Computed properties of Nb8CuNi3Ga12 (R-3m)

This crystal was modelled from Nb2CuAl3 (R-3m; itself a constructed crystal) by replacing 75% of the Cu by Ni in an ordered pattern, then replacing Al by Ga.

The geometry is from r2SCAN (VASP, 500 eV cutoff) under symmetry constraints. Values from PBEsol (VASP), the machine-learned potential PET-OMat-S and BEEF-vdW (VASP) follow a separate relaxation.

Computing times, on virtual CPUs of a shared Intel Xeon server
Method | k-points | One run
r2SCAN (VASP) | 4×4×4 | 5.2 min on 16 CPUs
PBEsol (VASP) | 4×4×4 | 2.2 min on 12 CPUs
BEEF-vdW (VASP) | 4×4×4 | 3.6 min on 16 CPUs
PET-OMat-S | n/a | under 1 s on 1 CPU
One run is the wall time to compute the 24-atom cell from scratch, at fixed geometry with those k-points, plus any analysis of its bands, orbitals and charges, which differs between methods.

The properties listed below are for a state with no moment on Ni. BEEF-vdW is a GGA with nonlocal correlation for dispersion forces, fitted with surface chemistry in mind. The density of states is a broadened average over interpolated bands, and can be 20% or more from the value at the Fermi level itself.

The crystal is trigonal, R-3m (No. 166, hexagonal axes), with a = 10.135 Å, c = 11.821 Å. Its sites are Ga 18f (0, 0.2498, 0), 18h (0.1676, 0.0838, 0.3309); Ni 9d (0, 1/2, 1/2); Cu 3b (0, 0, 1/2); Nb 18h (0.5003, 0.0006, 0.1221), 6c (0, 0, 0.1223).

At 0 K, PET-OMat-S finds no imaginary vibration at the zone centre.

Property | Method and value
Formation energy (eV/atom) | r2SCAN gives −0.451, PBEsol gives −0.433, PET-OMat-S gives −0.359, BEEF-vdW gives −0.356
Volume per atom (Å³) | r2SCAN gives 14.61, PBEsol gives 14.39, PET-OMat-S gives 14.99, BEEF-vdW gives 15.05
Bulk modulus (GPa) | PET-OMat-S gives 155
Density of states within 0.4 eV of E_F (states/eV per atom) | r2SCAN gives 0.43, PBEsol gives 0.48, BEEF-vdW gives 0.49

It has no band gap in r2SCAN, and the states at the Fermi level are mainly Nb d and Ni d.